Relaxed structures from a DFT study of interstitial O in amorphous Ga-Zn oxide (Ga:Zn = 1:1)

They can include metastable forms and reference structures, such as a clean host or a free molecule. Learned potentials proposed many of the starting structures, and made any amorphous part.

A periodic cell (Ga36O91Zn36), relaxed in r2SCAN:
163
Lattice="12.6629 0 0 0 12.6629 0 0 0 12.6629" pbc="T T T"
Ga 1.226 5.173 0.133
Zn 4.044 6.526 0.055
O 12.05 12.06 0.06
O 0.896 6.991 0.166
Ga 0.609 10.69 0.322
O 6.544 1.575 0.38
Ga 3.639 9.941 0.425
Zn 7.655 12.505 0.388
Zn 2.275 0.519 0.458
O 9.259 0.921 0.536
O 2.355 11.23 0.488
O 3.511 1.994 0.56
Ga 10.903 0.424 1.146
Ga 12.313 7.959 1.099
O 11.915 1.993 1.174
O 7.895 3.879 1.255
O 8.877 6.404 1.335
O 0.461 4.231 1.539
Ga 7.007 6.306 1.487
Ga 9.536 4.613 1.574
Ga 7.721 9.519 1.553
O 0.468 9.509 1.715
O 7.085 11.218 1.698
O 4.116 6.522 2.047
O 6.561 8.121 1.974
O 3.8 9.358 2.123
O 1.388 0.642 2.2
Zn 6.845 2.574 2.17
Ga 3.805 2.242 2.363
Ga 0.654 2.428 2.422
O 5.126 3.471 2.419
O 11.577 6.953 2.397
O 9.315 9.227 2.509
O 10.512 12.238 2.728
Ga 4.896 8.044 2.782
O 4.298 0.504 2.891
O 10.521 4.267 3.028
Zn 12.263 5.233 3.026
Zn 9.813 7.357 3.019
Zn 1.941 9.353 2.966
O 2.357 3.033 3.118
Ga 4.606 5.079 3.115
O 6.426 5.66 3.122
Zn 6.068 12.224 3.089
Ga 2.587 12.64 3.434
O 7.293 1.17 3.489
Ga 10.147 10.555 3.48
Zn 9.091 0.441 3.828
O 2.535 10.878 3.995
O 12.561 2.509 4.154
O 1.402 8.108 4.34
O 8.899 6.442 4.381
Ga 7.563 5.268 4.534
O 4.844 8.276 4.601
O 11.517 10.042 4.578
O 5.976 11 4.561
O 8.879 11.298 4.621
Zn 10.146 3.313 4.686
O 8.074 3.527 4.722
O 3.711 5.276 4.679
O 0.623 5.262 4.811
Zn 1.558 3.431 4.871
Zn 4.271 10.256 4.863
O 2.274 0.637 5.12
Ga 6.954 2.106 5.143
Zn 2.276 6.522 5.052
Ga 12.489 8.565 5.12
Zn 12.266 1.019 5.233
O 10.203 1.353 5.29
O 5.232 2.575 5.365
O 11.205 7.285 5.381
Ga 7.484 10.55 5.541
O 7.718 8.696 5.749
Ga 6.133 7.714 5.829
Zn 1.794 11.467 5.79
Zn 3.81 1.392 5.962
Ga 11.97 5.721 6.033
O 6.56 5.912 5.965
Zn 9.272 7.474 5.97
Zn 4.328 4.194 6.147
O 10.758 4.362 6.248
O 0.081 12.191 6.309
O 7.587 0.904 6.42
O 2.597 3.113 6.466
Zn 11.399 10.741 6.47
O 3.252 10.409 6.557
Ga 9.401 0.642 6.828
O 12.647 9.207 6.918
O 2.508 6.992 6.971
O 4.608 0.123 7.162
O 7.146 11.007 7.287
O 9.981 11.624 7.313
Zn 3.364 8.637 7.362
O 5.386 8.174 7.454
Zn 6.784 4.819 7.593
Ga 9.793 4.801 7.746
Ga 6.364 12.655 7.679
O 8.314 3.759 7.793
O 12.224 6.205 7.801
O 9.342 6.625 7.758
O 5.003 4.235 7.922
Zn 0.574 0.126 8.106
O 0.245 2.087 8.114
Ga 1.804 3.033 8.106
Ga 3.754 11.325 8.145
Ga 12.448 7.992 8.285
Zn 6.627 9.515 8.496
O 9.698 1.285 8.585
Ga 2.245 6.304 8.627
O 2.38 12.401 8.773
Zn 5.232 6.824 8.894
O 6.5 1.304 9.018
Zn 5.113 2.638 8.984
O 1.557 4.633 8.959
Zn 8.117 2.351 9.143
O 3.187 9.62 9.073
O 5.394 11.188 9.114
Zn 11.284 2.306 9.162
Zn 10.238 11.916 9.196
O 3.099 2.508 9.383
O 10.654 4.289 9.376
Ga 9.437 7.583 9.352
O 11.076 8.614 9.362
O 6.666 5.598 9.5
O 8.21 8.922 9.541
O 12.135 12.207 9.534
O 1.015 7.375 9.568
Zn 12.461 5.17 9.651
O 3.674 6.195 9.755
Ga 2.8 0.849 10.146
O 5.705 8.332 10.102
O 7.868 6.171 10.184
Zn 3.352 4.36 10.502
Ga 4.184 9.19 10.504
Ga 9.537 4.809 10.849
O 10.14 10.914 10.825
Ga 5.62 11.854 10.8
O 8.178 3.496 10.862
O 10.045 6.597 10.891
Ga 11.388 9.595 10.949
O 4.419 0.567 11.046
O 5.109 3.382 10.968
Zn 8.361 10.248 10.977
Ga 12.396 0.34 11.124
O 11.416 1.904 11.083
Zn 6.524 4.614 11.306
Zn 6.976 7.688 11.327
Zn 1.465 8.08 11.293
O 0.52 9.82 11.346
O 7.349 11.849 11.258
O 1.481 0.859 11.391
O 0.173 4.414 11.458
O 4.798 10.47 11.773
O 3.327 8.354 12.008
Ga 4.992 1.983 12.162
O 2.958 5.025 12.282
Ga 11.816 3.18 12.391
Zn 8.417 2.486 12.508
O 10.242 4.196 12.539
O 6.135 6.173 12.501
O 8.063 8.881 12.46
Zn 9.573 7.55 12.55
O 11.082 8.681 12.573

A periodic cell (Ga36O91Zn36), relaxed in HSE06:
163
Lattice="12.6629 0 0 0 12.6629 0 0 0 12.6629" pbc="T T T"
Ga 1.229 5.177 0.12
Zn 4.044 6.528 0.061
O 12.054 12.057 0.06
O 0.902 6.99 0.165
Ga 0.598 10.679 0.315
O 6.548 1.571 0.372
Ga 3.622 9.928 0.42
Zn 7.652 12.499 0.38
Zn 2.301 0.501 0.452
O 9.27 0.892 0.498
O 3.53 1.983 0.546
O 2.342 11.211 0.483
Ga 10.898 0.411 1.141
Ga 12.314 7.95 1.093
O 11.913 1.97 1.193
O 7.922 3.837 1.258
O 8.863 6.389 1.345
O 0.439 4.201 1.492
Ga 6.998 6.334 1.494
Ga 9.533 4.606 1.582
Ga 7.726 9.519 1.559
O 0.46 9.5 1.706
O 7.094 11.214 1.701
O 6.558 8.132 1.988
O 4.133 6.523 2.051
O 3.785 9.341 2.113
O 1.415 0.636 2.194
Zn 6.829 2.568 2.164
Ga 3.799 2.243 2.346
Ga 0.657 2.397 2.427
O 5.117 3.469 2.422
O 11.574 6.933 2.374
O 9.315 9.226 2.513
O 10.5 12.229 2.721
Ga 4.891 8.05 2.783
O 4.303 0.509 2.873
O 10.513 4.264 3.037
Zn 12.26 5.211 3.006
Zn 9.823 7.35 3.022
Zn 1.925 9.355 2.971
O 2.352 3.038 3.09
Ga 4.61 5.078 3.115
O 6.43 5.647 3.111
Zn 6.077 12.226 3.093
Ga 2.607 12.635 3.426
O 7.301 1.175 3.495
Ga 10.143 10.553 3.481
Zn 9.094 0.43 3.843
O 2.546 10.878 3.986
O 12.586 2.491 4.153
O 1.385 8.115 4.349
O 8.885 6.457 4.383
Ga 7.555 5.282 4.534
O 4.856 8.287 4.597
O 11.512 10.043 4.577
O 5.978 11.016 4.576
O 8.877 11.288 4.624
Zn 10.116 3.332 4.703
O 8.059 3.543 4.735
O 3.708 5.276 4.672
O 0.615 5.26 4.803
Zn 1.567 3.432 4.855
Zn 4.275 10.258 4.867
O 2.301 0.63 5.104
Ga 6.958 2.109 5.14
Zn 2.262 6.521 5.057
Ga 12.476 8.568 5.13
Zn 12.247 1.022 5.245
O 10.199 1.36 5.298
O 5.239 2.565 5.356
O 11.197 7.284 5.369
Ga 7.481 10.558 5.551
Ga 6.129 7.727 5.837
O 7.71 8.709 5.77
Zn 1.806 11.478 5.776
Zn 3.821 1.386 5.964
Ga 11.963 5.725 6.019
O 6.562 5.931 5.962
Zn 9.261 7.471 5.979
Zn 4.325 4.178 6.138
O 10.754 4.372 6.252
O 0.095 12.194 6.313
O 7.598 0.921 6.422
O 2.594 3.102 6.46
Zn 11.405 10.755 6.464
O 3.258 10.424 6.562
Ga 9.407 0.655 6.841
O 12.617 9.197 6.926
O 2.503 7.007 6.97
O 4.617 0.133 7.183
O 7.145 11.028 7.293
O 9.991 11.641 7.316
Zn 3.357 8.652 7.367
O 5.38 8.185 7.455
Zn 6.791 4.83 7.59
Ga 6.375 0.013 7.672
O 8.324 3.779 7.807
Ga 9.806 4.807 7.758
O 12.218 6.207 7.782
O 9.344 6.623 7.766
O 5.02 4.221 7.902
Zn 0.58 0.128 8.115
O 0.256 2.086 8.119
Ga 1.809 3.031 8.1
Ga 3.756 11.332 8.148
Ga 12.422 7.98 8.287
Zn 6.623 9.524 8.493
O 9.71 1.298 8.59
Ga 2.229 6.302 8.611
O 2.391 12.413 8.773
O 1.544 4.634 8.922
Zn 5.215 6.843 8.904
O 6.514 1.312 9.012
Zn 5.117 2.643 8.985
Zn 8.129 2.363 9.141
O 3.171 9.629 9.077
O 5.38 11.167 9.125
Zn 11.305 2.3 9.186
Zn 10.25 11.926 9.201
O 3.096 2.519 9.388
O 10.669 4.291 9.38
Ga 9.406 7.566 9.363
O 11.059 8.579 9.378
O 6.657 5.624 9.491
O 8.195 8.918 9.543
Zn 12.472 5.173 9.647
O 0.998 7.361 9.559
O 12.133 12.242 9.551
O 3.656 6.183 9.729
Ga 2.808 0.859 10.143
O 5.684 8.339 10.113
O 7.815 6.187 10.163
Zn 3.367 4.365 10.501
Ga 4.177 9.215 10.5
O 10.141 10.892 10.811
Ga 5.613 11.846 10.798
O 8.202 3.511 10.871
Ga 9.581 4.785 10.871
O 9.998 6.581 10.901
O 4.433 0.576 11.026
O 5.126 3.389 10.971
Ga 11.375 9.571 10.951
Zn 8.364 10.238 10.984
Ga 12.411 0.356 11.142
O 11.457 1.929 11.111
Zn 6.545 4.624 11.3
Zn 6.963 7.693 11.325
Zn 1.46 8.076 11.282
O 0.501 9.806 11.348
O 7.334 11.828 11.261
O 1.5 0.844 11.392
O 0.175 4.426 11.454
O 4.773 10.483 11.777
O 3.323 8.358 11.995
Ga 5.005 1.982 12.149
O 2.959 5.03 12.279
Ga 11.851 3.197 12.437
Zn 8.428 2.475 12.513
O 6.14 6.176 12.511
O 8.057 8.871 12.47
O 10.268 4.199 12.561
Zn 9.564 7.537 12.562
O 11.079 8.658 12.57

A periodic cell (Ga36O91Zn36, charge -1, net moment 1 μB), relaxed in HSE06:
163
Lattice="12.6629 0 0 0 12.6629 0 0 0 12.6629" pbc="T T T"
Zn 4.177 6.497 0.008
Ga 1.294 5.204 0.105
O 12.031 12.06 0.075
O 0.985 7.013 0.205
Ga 0.587 10.69 0.325
O 9.28 0.845 0.431
O 6.539 1.551 0.395
Ga 3.638 9.935 0.412
Zn 7.644 12.475 0.384
Zn 2.347 0.486 0.48
O 2.333 11.2 0.485
O 3.543 1.993 0.554
Ga 12.322 7.909 1.091
Ga 10.874 0.414 1.17
O 11.887 1.968 1.239
O 8.021 3.719 1.315
O 0.434 4.176 1.424
O 8.841 6.376 1.431
Ga 6.974 6.383 1.468
Ga 7.721 9.525 1.548
Ga 9.547 4.614 1.631
O 0.404 9.498 1.701
O 7.088 11.225 1.726
O 4.145 6.52 2.029
O 6.54 8.158 2.025
O 3.764 9.36 2.11
O 1.404 0.596 2.199
Zn 6.831 2.56 2.203
Ga 3.794 2.248 2.358
O 5.117 3.465 2.429
O 11.582 6.892 2.366
Ga 0.638 2.337 2.458
O 9.322 9.218 2.52
O 10.474 12.23 2.749
Ga 4.858 8.059 2.777
O 4.267 0.504 2.878
Zn 1.9 9.348 2.943
Zn 12.284 5.19 3.014
Zn 9.829 7.335 3.026
O 2.322 3.017 3.082
O 10.552 4.248 3.071
Ga 4.637 5.092 3.108
O 6.448 5.649 3.105
Zn 6.049 12.237 3.091
O 7.289 1.161 3.533
Ga 10.142 10.537 3.501
Ga 2.582 12.62 3.457
Zn 9.074 0.41 3.905
O 2.484 10.86 4.001
O 12.599 2.444 4.189
O 1.402 8.091 4.315
O 8.915 6.423 4.407
Ga 7.533 5.307 4.573
O 4.73 8.261 4.593
O 11.542 10.047 4.571
O 5.9 11.034 4.567
O 8.858 11.254 4.643
Zn 10.085 3.368 4.744
O 8.039 3.558 4.748
O 3.717 5.254 4.662
O 0.633 5.228 4.805
Zn 1.572 3.412 4.869
Zn 4.214 10.24 4.869
Zn 2.289 6.518 5.047
O 2.271 0.6 5.137
Ga 12.511 8.569 5.129
Ga 6.946 2.124 5.165
Zn 12.201 0.994 5.288
O 10.17 1.392 5.327
O 5.212 2.543 5.31
O 11.264 7.255 5.318
Ga 7.41 10.527 5.505
O 7.553 8.684 5.619
Ga 6.02 7.696 5.822
Zn 1.729 11.442 5.799
Zn 9.253 7.57 5.896
Zn 3.8 1.383 5.966
Ga 11.972 5.708 6.022
O 6.49 5.91 5.983
Zn 4.39 4.175 6.131
O 10.77 4.357 6.311
O 0.026 12.156 6.359
O 7.583 0.954 6.463
O 2.615 3.091 6.46
Zn 11.279 10.681 6.487
O 3.225 10.443 6.583
Ga 9.393 0.751 6.905
O 0.099 9.191 6.918
O 2.502 7.01 6.971
O 9.977 9.087 7.074
O 4.6 0.166 7.212
O 7.107 11.008 7.254
Zn 3.324 8.672 7.399
O 9.979 11.759 7.377
O 5.317 8.186 7.452
O 9.268 6.596 7.699
Ga 6.365 12.66 7.688
O 8.299 3.802 7.829
Ga 9.784 4.827 7.798
Zn 6.806 4.982 7.777
O 12.251 6.216 7.78
O 5.061 4.168 7.894
Zn 0.532 0.126 8.14
O 0.255 2.099 8.144
Ga 1.828 3.013 8.095
Ga 3.732 11.357 8.16
Ga 12.599 7.969 8.261
Zn 6.528 9.553 8.473
Ga 2.319 6.266 8.607
O 9.724 1.389 8.65
Ga 9.571 8.082 8.721
O 2.356 12.418 8.798
O 1.579 4.626 8.895
Zn 5.258 6.858 8.946
O 6.531 1.276 9.05
Zn 5.13 2.604 8.968
O 3.203 9.653 9.113
O 5.38 11.228 9.113
Zn 8.105 2.398 9.168
Zn 11.327 2.359 9.248
Zn 10.246 11.972 9.255
O 3.102 2.51 9.396
O 10.677 4.385 9.44
O 6.792 5.868 9.55
O 11.227 8.389 9.47
O 8.177 8.92 9.468
Zn 12.522 5.187 9.618
O 1.12 7.357 9.561
O 12.108 12.319 9.623
O 3.707 6.159 9.757
O 5.771 8.42 10.108
Ga 2.803 0.861 10.163
Zn 3.414 4.338 10.507
Ga 4.247 9.229 10.521
Zn 7.336 7.423 10.74
O 10.124 10.756 10.734
Ga 5.63 11.89 10.793
O 5.168 3.386 10.948
O 8.213 3.509 10.893
Ga 9.588 4.769 10.947
O 4.434 0.602 11.038
O 9.143 6.521 10.956
Ga 11.381 9.488 10.988
Zn 8.32 10.19 11.038
Zn 6.547 4.723 11.094
Ga 12.417 0.43 11.208
O 11.513 2.027 11.178
O 7.354 11.837 11.243
Zn 1.525 8.079 11.295
O 1.519 0.857 11.437
O 0.205 4.507 11.441
O 0.493 9.777 11.381
O 4.768 10.544 11.781
O 3.38 8.363 11.991
Ga 5.022 2.014 12.156
O 3.018 5.021 12.283
Zn 8.391 2.442 12.52
Ga 11.915 3.291 12.527
O 6.176 6.128 12.495
O 11.079 8.457 12.505
O 8.049 8.911 12.489
O 10.348 4.314 12.611
Zn 9.448 7.521 12.588

A periodic cell (Ga36O91Zn36, charge -2), relaxed in r2SCAN:
163
Lattice="12.6629 0 0 0 12.6629 0 0 0 12.6629" pbc="T T T"
Zn 4.172 6.497 0.043
Ga 1.314 5.204 0.079
O 1.032 7.02 0.149
O 12.038 12.054 0.079
Ga 0.595 10.675 0.301
O 9.284 0.834 0.439
O 6.548 1.539 0.423
Ga 3.655 9.924 0.401
Zn 7.652 12.456 0.413
Zn 2.345 0.471 0.503
O 2.344 11.191 0.463
O 3.549 1.968 0.587
Ga 12.335 7.888 1.02
Ga 10.882 0.404 1.182
O 11.899 1.957 1.247
O 8.048 3.715 1.334
O 0.462 4.156 1.4
Ga 6.985 6.384 1.498
O 8.846 6.391 1.488
Ga 9.571 4.638 1.648
Ga 7.743 9.527 1.613
O 0.405 9.473 1.673
O 7.109 11.236 1.784
O 6.529 8.163 2.046
O 4.085 6.524 2.063
O 3.775 9.377 2.11
O 1.395 0.55 2.223
Zn 6.856 2.563 2.223
O 11.575 6.798 2.223
Ga 3.811 2.22 2.397
O 5.128 3.454 2.429
Ga 0.642 2.301 2.474
O 9.352 9.181 2.575
Ga 4.843 8.055 2.796
O 10.475 12.238 2.767
O 4.257 0.474 2.929
Zn 1.907 9.33 2.911
Zn 12.324 5.175 2.999
O 2.323 2.984 3.104
O 10.579 4.246 3.089
Ga 4.627 5.082 3.108
O 6.426 5.665 3.137
Zn 9.939 7.3 3.116
Zn 6.047 12.235 3.124
O 7.291 1.154 3.544
Ga 10.172 10.53 3.514
Ga 2.561 12.586 3.508
Zn 9.079 0.412 3.933
O 2.463 10.815 4.029
O 12.6 2.411 4.206
O 1.423 8.058 4.256
O 8.921 6.406 4.452
O 11.627 10.094 4.525
Ga 7.516 5.322 4.605
O 4.664 8.249 4.613
O 5.897 11.042 4.604
O 8.016 3.562 4.746
O 3.698 5.211 4.663
O 8.881 11.251 4.663
Zn 10.069 3.386 4.755
O 0.654 5.196 4.779
Zn 1.567 3.397 4.887
Zn 4.209 10.241 4.889
Zn 2.306 6.518 5.01
O 11.32 7.228 5.074
Ga 12.544 8.587 5.105
O 2.23 0.537 5.197
Ga 6.921 2.128 5.165
Zn 12.206 0.961 5.306
O 10.163 1.429 5.331
O 5.173 2.513 5.287
Ga 7.431 10.509 5.522
O 7.487 8.668 5.563
Ga 5.973 7.687 5.834
Zn 1.642 11.332 5.83
Ga 11.952 5.731 5.946
Zn 9.275 7.655 5.852
Zn 3.77 1.352 5.983
O 6.421 5.888 5.995
Zn 4.382 4.159 6.131
O 10.743 4.395 6.308
O 12.621 12.105 6.371
O 7.575 0.991 6.484
O 2.618 3.052 6.464
Zn 11.124 10.653 6.454
O 3.227 10.446 6.606
O 0.293 9.192 6.85
Ga 9.399 0.85 6.942
O 2.553 6.98 6.938
O 10.021 9.112 6.867
O 4.602 0.19 7.261
O 7.104 11.013 7.264
Zn 3.283 8.67 7.406
O 9.969 11.864 7.407
O 5.298 8.188 7.477
Ga 6.383 0.01 7.691
O 12.163 6.29 7.697
O 9.174 6.673 7.722
O 8.318 3.836 7.834
Ga 9.771 4.94 7.8
Zn 6.793 4.972 7.769
O 5.057 4.122 7.889
Zn 0.497 0.083 8.133
O 0.236 2.058 8.148
Ga 1.8 2.992 8.091
Ga 12.587 8.02 8.194
Ga 3.725 11.361 8.182
Ga 9.618 8.345 8.453
Zn 6.531 9.557 8.469
Ga 2.297 6.234 8.564
O 9.727 1.47 8.695
O 1.464 4.635 8.768
O 2.341 12.425 8.813
Zn 5.221 6.838 8.948
Zn 5.137 2.581 8.983
O 6.546 1.262 9.087
O 3.194 9.627 9.143
O 5.368 11.198 9.139
Zn 8.091 2.446 9.188
Zn 11.334 2.435 9.252
Zn 10.233 11.998 9.273
O 3.079 2.546 9.425
O 10.679 4.447 9.448
O 11.234 8.509 9.386
O 8.22 8.98 9.433
O 1.062 7.303 9.531
Zn 12.502 5.284 9.611
O 6.743 5.812 9.55
O 12.119 12.269 9.644
O 3.667 6.116 9.743
O 5.819 8.379 10.108
Ga 2.786 0.877 10.177
Zn 3.46 4.318 10.531
Zn 7.493 7.395 10.468
Ga 4.306 9.226 10.518
O 10.117 10.806 10.77
Ga 5.645 11.912 10.798
O 8.21 3.506 10.921
Ga 11.382 9.518 10.948
O 4.427 0.609 11.043
O 5.199 3.37 10.958
Ga 9.601 4.757 10.978
O 9.082 6.474 11.089
Zn 8.322 10.194 11.062
Ga 12.409 0.434 11.206
O 11.513 2.04 11.177
Zn 6.561 4.746 11.169
Zn 1.558 8.088 11.225
O 0.511 9.775 11.349
O 7.369 11.86 11.256
O 0.225 4.51 11.41
O 1.511 0.88 11.465
O 4.811 10.539 11.792
O 3.406 8.348 11.977
Ga 5.029 2.01 12.182
O 3.049 4.991 12.3
O 11.085 8.446 12.445
Zn 8.406 2.433 12.536
Ga 11.948 3.294 12.534
O 10.373 4.304 12.633
O 6.118 6.042 12.589
Zn 9.427 7.558 12.647
O 8.09 8.982 12.551

A periodic cell (Ga36O91Zn36, charge -2), relaxed in HSE06:
163
Lattice="12.6629 0 0 0 12.6629 0 0 0 12.6629" pbc="T T T"
Ga 1.304 5.206 0.08
Zn 4.173 6.485 0.055
O 1.021 7.018 0.148
O 12.044 12.056 0.082
Ga 0.59 10.671 0.298
O 9.294 0.82 0.422
O 6.549 1.543 0.417
Ga 3.641 9.911 0.395
Zn 7.65 12.458 0.406
Zn 2.358 0.461 0.495
O 2.338 11.18 0.456
O 3.563 1.961 0.574
Ga 12.33 7.888 1.017
Ga 10.882 0.401 1.18
O 11.902 1.95 1.25
O 8.068 3.691 1.347
O 0.456 4.155 1.394
Ga 6.982 6.39 1.501
O 8.839 6.381 1.486
Ga 7.746 9.532 1.617
Ga 9.57 4.636 1.65
O 0.406 9.469 1.664
O 7.111 11.237 1.782
O 6.533 8.165 2.046
O 4.1 6.525 2.071
O 3.768 9.361 2.098
O 1.414 0.55 2.214
Zn 6.84 2.568 2.216
O 11.575 6.805 2.225
Ga 3.804 2.224 2.38
O 5.116 3.456 2.44
Ga 0.643 2.285 2.476
O 9.348 9.192 2.581
Ga 4.848 8.06 2.792
O 10.471 12.237 2.762
O 4.261 0.483 2.909
Zn 1.901 9.329 2.916
Zn 12.317 5.175 2.994
O 2.318 2.981 3.087
O 10.571 4.251 3.094
Ga 4.632 5.086 3.115
O 6.431 5.658 3.133
Zn 9.934 7.304 3.107
Zn 6.054 12.24 3.125
O 7.294 1.166 3.548
Ga 10.168 10.536 3.519
Ga 2.579 12.586 3.493
Zn 9.079 0.411 3.935
O 2.478 10.821 4.015
O 12.614 2.391 4.202
O 1.413 8.062 4.264
O 8.909 6.429 4.449
O 11.621 10.091 4.524
Ga 7.516 5.335 4.603
O 4.689 8.262 4.605
O 5.9 11.057 4.613
O 3.699 5.217 4.663
O 8.874 11.254 4.66
Zn 10.052 3.402 4.766
O 8.008 3.578 4.759
O 0.646 5.192 4.782
Zn 1.566 3.391 4.876
Zn 4.216 10.242 4.892
Zn 2.289 6.512 5.021
O 11.32 7.226 5.08
Ga 12.534 8.585 5.109
O 2.259 0.536 5.176
Ga 6.928 2.134 5.165
Zn 12.182 0.957 5.31
O 10.159 1.433 5.335
O 5.184 2.508 5.296
Ga 7.429 10.524 5.53
O 7.484 8.687 5.59
Ga 5.977 7.697 5.839
Zn 1.665 11.355 5.813
Ga 11.95 5.732 5.947
Zn 9.271 7.658 5.865
Zn 3.781 1.349 5.987
O 6.434 5.907 5.992
Zn 4.372 4.144 6.128
O 10.74 4.405 6.313
O 12.644 12.11 6.373
O 7.583 1 6.481
O 2.609 3.045 6.464
Zn 11.144 10.645 6.465
O 3.232 10.451 6.608
Ga 9.401 0.843 6.942
O 2.539 6.987 6.945
O 10.03 9.11 6.878
O 0.276 9.184 6.854
O 4.604 0.189 7.273
O 7.103 11.033 7.269
Zn 3.283 8.674 7.409
O 9.99 11.87 7.404
O 5.293 8.188 7.475
Ga 6.385 0.027 7.685
O 12.167 6.286 7.693
O 9.186 6.676 7.733
O 8.328 3.85 7.845
Ga 9.78 4.946 7.809
Zn 6.795 4.968 7.76
O 5.062 4.123 7.879
Zn 0.502 0.083 8.142
Ga 1.799 2.993 8.091
O 0.243 2.057 8.155
Ga 12.575 8.012 8.194
Ga 3.726 11.357 8.184
Ga 9.619 8.35 8.456
Zn 6.523 9.562 8.464
Ga 2.276 6.232 8.559
O 9.732 1.468 8.689
O 1.456 4.631 8.762
O 2.35 12.422 8.816
Zn 5.132 2.59 8.985
Zn 5.207 6.84 8.957
O 6.551 1.278 9.07
O 3.191 9.624 9.145
O 5.358 11.185 9.145
Zn 8.102 2.45 9.185
Zn 11.34 2.426 9.26
Zn 10.245 12.005 9.274
O 3.075 2.545 9.423
O 11.229 8.498 9.39
O 8.215 8.977 9.427
O 10.68 4.448 9.455
O 6.728 5.809 9.543
O 1.049 7.298 9.529
Zn 12.503 5.287 9.619
O 3.649 6.11 9.726
O 12.12 12.289 9.656
O 5.811 8.378 10.108
Ga 2.793 0.877 10.172
Zn 7.496 7.385 10.432
Zn 3.458 4.324 10.534
Ga 4.303 9.225 10.515
O 10.118 10.789 10.752
Ga 5.634 11.893 10.8
O 8.218 3.503 10.925
Ga 11.375 9.505 10.95
O 4.436 0.607 11.032
O 5.196 3.372 10.959
Ga 9.605 4.75 10.983
O 9.066 6.456 11.096
Zn 8.323 10.19 11.062
Ga 12.421 0.44 11.217
O 11.533 2.044 11.187
Zn 6.568 4.745 11.167
Zn 1.55 8.086 11.224
O 7.352 11.847 11.259
O 0.216 4.515 11.418
O 0.496 9.768 11.353
O 1.524 0.87 11.46
O 4.795 10.534 11.792
O 3.4 8.346 11.968
Ga 5.037 2.004 12.169
O 3.035 4.997 12.299
O 11.081 8.432 12.442
Zn 8.415 2.429 12.543
Ga 11.95 3.298 12.544
O 10.373 4.298 12.637
O 6.117 6.027 12.602
Zn 9.416 7.553 12.641
O 8.099 8.991 12.562
